Relaxed surfaces of NbW4 (R-3m)

Miller indices refer to the conventional cell with roughly a = 4.5 Å, c = 13.8 Å. A slab's termination, or an adsorbate's site, needn't be the most stable one. Unless it was free, the lattice is the bulk crystal's, which may come from another functional.

A (11-20) slab (6 Nb and 24 W atoms), relaxed in r2SCAN:
30
Lattice="5.291 0 0 1.4417 6.8032 0 0 0 26.0624" pbc="T T F"
Nb 0 0 7.328
W 2.438 1.367 7.498
W 4.816 2.749 7.479
W 1.917 4.054 7.479
W 4.295 5.436 7.498
W 3.846 0.673 9.639
W 0.943 2.02 9.637
W 5.79 4.783 9.637
W 2.887 6.131 9.639
Nb 3.366 3.402 9.66
Nb 0 0 11.907
W 2.419 1.367 11.909
W 4.823 2.728 11.908
W 1.91 4.075 11.908
W 4.313 5.436 11.909
W 3.835 0.674 14.154
W 0.947 2.035 14.153
Nb 3.366 3.402 14.155
W 5.786 4.768 14.153
W 2.898 6.129 14.154
Nb 0 0 16.402
W 2.424 1.381 16.426
W 4.811 2.729 16.424
W 1.921 4.074 16.424
W 4.309 5.422 16.426
W 3.842 0.653 18.583
W 0.929 2.034 18.565
W 5.804 4.769 18.565
W 2.891 6.15 18.583
Nb 3.366 3.402 18.734

A (01-15) slab (6 Nb and 24 W atoms), relaxed in r2SCAN:
30
Lattice="4.5129 0 0 2.2565 7.9772 0 0 0 26.0894" pbc="T T F"
Nb 4.513 3.178 7.346
W 2.256 1.548 7.494
W 2.256 4.824 7.505
W 4.513 6.353 7.497
W 2.256 7.968 7.519
W 2.256 3.172 9.623
W 4.513 1.601 9.667
W 4.513 4.782 9.657
W 2.256 6.366 9.659
Nb 4.513 7.971 9.674
W 2.256 1.603 11.939
W 4.513 3.179 11.905
Nb 2.256 4.778 11.917
W 4.513 6.383 11.933
W 2.256 7.965 11.916
Nb 4.513 1.598 14.173
W 2.256 3.196 14.184
W 4.513 4.773 14.15
W 2.256 6.388 14.173
W 4.513 7.97 14.156
W 4.513 0.01 16.431
W 2.256 1.594 16.432
W 2.256 4.775 16.422
Nb 4.513 6.382 16.415
W 4.513 3.204 16.467
W 2.256 0.023 18.593
W 4.513 1.552 18.585
W 4.513 4.828 18.596
W 2.256 6.384 18.57
Nb 2.256 3.198 18.744

A (0001) slab (3 Nb and 12 W atoms), relaxed in r2SCAN with the first 5 atoms held:
15
Lattice="4.5129 0 0 -2.2565 3.9083 0 0 0 27.6615" pbc="T T F"
Nb 0 2.606 11.995
W 0 0 12.928
W 2.256 1.303 13.819
W 0 2.606 14.776
W 0 0 15.667
Nb 0 0 7.548
W 2.256 1.303 8.432
W 0 2.606 9.149
W 0 0 10.16
W 2.256 1.303 11.05
Nb 2.256 1.303 16.624
W 0 2.606 17.537
W 0 0 18.562
W 2.256 1.303 19.309
W 0 2.606 20.011

A (01-12) slab (5 Nb and 20 W atoms), relaxed in r2SCAN with the first 11 atoms held:
25
Lattice="4.5129 0 0 0 5.291 0 0 0 31.1137" pbc="T T F"
W 2.256 0.495 12.161
W 0 4.313 12.824
W 2.256 2.896 13.519
Nb 0 1.442 14.193
W 2.256 5.279 14.867
W 0 3.862 15.562
W 2.256 2.388 16.225
W 0 0.971 16.921
Nb 2.256 4.808 17.595
W 0 3.354 18.269
W 2.256 1.937 18.964
Nb 0 5.228 7.542
W 2.256 3.815 8.21
W 0 2.409 8.818
W 2.256 0.921 9.375
W 0 4.821 10.114
Nb 2.256 3.373 10.787
W 0 1.912 11.464
W 0 0.468 19.644
W 2.256 4.336 20.334
Nb 0 2.898 20.989
W 2.256 1.426 21.755
W 0 0.04 22.325
W 2.256 3.856 22.898
W 0 2.495 23.471

A (01-18) slab (14 Nb and 56 W atoms), relaxed in r2SCAN:
70
Lattice="4.5129 0 0 0 22.7884 0 0 0 25.8369" pbc="T T F"
Nb 0 0.086 7.562
W 2.256 1.644 7.89
W 2.256 13.093 7.942
W 0 3.114 8.151
W 0 14.548 8.168
W 2.256 4.691 8.455
W 2.256 16.115 8.485
W 0 6.203 8.732
W 0 17.623 8.73
Nb 2.256 7.829 8.892
Nb 2.256 19.239 8.875
W 0 9.405 9.348
W 0 20.784 9.356
W 2.256 10.935 9.592
W 2.256 22.306 9.561
W 0 12.472 9.852
W 0 1.111 9.962
W 2.256 14.062 10.243
W 2.256 2.662 10.258
Nb 0 4.238 10.579
Nb 0 15.625 10.569
W 2.256 5.817 10.867
W 2.256 17.217 10.875
W 0 7.371 11.124
W 0 18.753 11.137
W 2.256 8.93 11.461
W 2.256 20.315 11.498
W 0 10.475 11.761
W 0 21.869 11.817
Nb 2.256 12.047 12.113
Nb 2.256 0.651 12.153
W 0 2.223 12.492
W 0 13.609 12.463
W 2.256 3.787 12.77
W 2.256 15.179 12.761
W 0 5.371 13.067
W 0 16.768 13.076
W 2.256 6.935 13.345
W 2.256 18.338 13.374
Nb 0 8.507 13.684
Nb 0 19.9 13.724
W 2.256 10.077 14.02
W 2.256 21.471 14.076
W 0 11.632 14.339
W 0 0.228 14.376
W 2.256 1.787 14.713
W 2.256 13.194 14.7
W 0 3.341 14.97
W 0 14.73 14.962
Nb 2.256 4.92 15.258
Nb 2.256 16.322 15.268
W 0 6.496 15.579
W 0 17.884 15.593
W 2.256 8.047 15.874
W 2.256 19.474 15.985
W 0 21.012 16.245
W 0 9.641 16.276
W 2.256 11.162 16.481
W 2.256 22.542 16.489
Nb 0 1.33 16.945
Nb 0 12.707 16.962
W 2.256 2.955 17.105
W 2.256 14.324 17.107
W 0 4.467 17.381
W 0 15.832 17.351
W 2.256 6.044 17.686
W 2.256 17.399 17.669
W 0 7.514 17.947
W 0 18.854 17.895
Nb 2.256 9.072 18.275

A (12-35) slab (8 Nb and 32 W atoms), relaxed in r2SCAN:
40
Lattice="5.291 0 0 1.9246 11.784 0 0 0 23.9155" pbc="T T F"
Nb 3.324 5.406 7.458
W 0.41 0.725 7.601
W 1.863 3.064 7.592
W 4.828 7.77 7.587
W 6.169 10.167 7.583
Nb 3.352 9.814 8.639
W 2.88 0.395 8.701
W 4.299 2.736 8.702
W 5.788 5.087 8.715
W 1.901 7.446 8.695
W 5.289 0.014 10.003
Nb 1.451 2.375 10.016
W 2.911 4.738 10.001
W 4.316 7.089 9.979
W 5.79 9.445 10.002
W 3.867 1.967 11.305
W 5.276 4.335 11.284
Nb 1.445 6.69 11.291
W 2.902 9.045 11.288
W 4.318 11.39 11.278
W 0.973 1.557 12.631
W 2.383 3.925 12.611
W 3.856 6.286 12.637
W 5.272 8.632 12.628
Nb 6.729 10.987 12.625
W 3.339 1.155 13.914
Nb 4.799 3.518 13.9
W 0.961 5.878 13.912
W 2.384 8.232 13.913
W 3.858 10.587 13.936
W 0.462 0.805 15.201
W 1.95 3.157 15.213
W 3.37 5.498 15.214
W 6.273 10.231 15.221
Nb 4.823 7.863 15.277
W 4.387 2.828 16.324
W 5.84 5.168 16.314
W 2.006 7.51 16.332
W 3.347 9.907 16.328
Nb 2.926 0.486 16.458

A (10-10) slab (8 Nb and 32 W atoms), relaxed in r2SCAN:
40
Lattice="4.5129 0 0 0 13.815 0 0 0 23.8994" pbc="T T F"
Nb 0 0.082 7.445
W 0 2.859 7.602
W 0 5.672 7.566
W 0 8.349 7.573
W 0 11.103 7.592
Nb 2.256 4.619 8.643
W 2.256 1.821 8.703
W 2.256 7.407 8.692
W 2.256 10.157 8.686
W 2.256 12.895 8.682
W 0 0.9 9.982
W 0 3.655 9.994
W 0 6.405 9.995
Nb 0 9.193 10.002
W 0 11.985 9.984
W 2.256 2.771 11.285
W 2.256 5.525 11.278
W 2.256 8.263 11.288
W 2.256 11.026 11.279
Nb 2.256 13.811 11.284
W 0 1.834 12.615
Nb 0 4.609 12.616
W 0 7.394 12.621
W 0 10.157 12.612
W 0 12.895 12.622
W 2.256 0.95 13.906
W 2.256 3.705 13.917
W 2.256 6.435 13.915
Nb 2.256 9.227 13.897
W 2.256 12.015 13.904
W 0 2.784 15.196
W 0 5.525 15.217
W 0 8.263 15.214
W 0 11.013 15.207
Nb 0 13.801 15.257
W 2.256 1.746 16.297
W 2.256 7.317 16.308
W 2.256 10.071 16.327
W 2.256 12.748 16.334
Nb 2.256 4.523 16.454

A (1 0 -1 10) slab (8 Nb and 32 W atoms), relaxed in r2SCAN:
40
Lattice="4.5129 0 0 0 13.8177 0 0 0 23.9307" pbc="T T F"
Nb 0 6.357 7.475
W 0 0.872 7.592
W 0 3.561 7.613
W 0 9.122 7.565
W 0 11.929 7.61
W 2.256 1.84 8.718
W 2.256 4.594 8.703
W 2.256 7.34 8.719
Nb 2.256 10.122 8.652
W 2.256 12.91 8.701
Nb 0 0.033 10.027
W 0 2.798 10.021
W 0 5.542 10.01
W 0 8.305 9.968
W 0 11.071 10.008
W 2.256 0.932 11.333
Nb 2.256 3.692 11.313
W 2.256 6.458 11.278
W 2.256 9.221 11.287
W 2.256 11.991 11.28
W 0 1.834 12.644
Nb 0 7.362 12.618
W 0 10.123 12.598
W 0 4.597 12.653
W 0 12.881 12.651
W 2.256 5.512 13.92
W 2.256 8.257 13.909
Nb 2.256 11.022 13.903
W 2.256 13.801 13.923
W 2.256 2.75 13.963
W 0 3.715 15.212
W 0 6.461 15.227
W 0 9.215 15.213
W 0 11.962 15.23
Nb 0 0.933 15.279
W 2.256 7.493 16.317
W 2.256 10.182 16.339
W 2.256 12.944 16.32
W 2.256 1.932 16.366
Nb 2.256 4.698 16.456
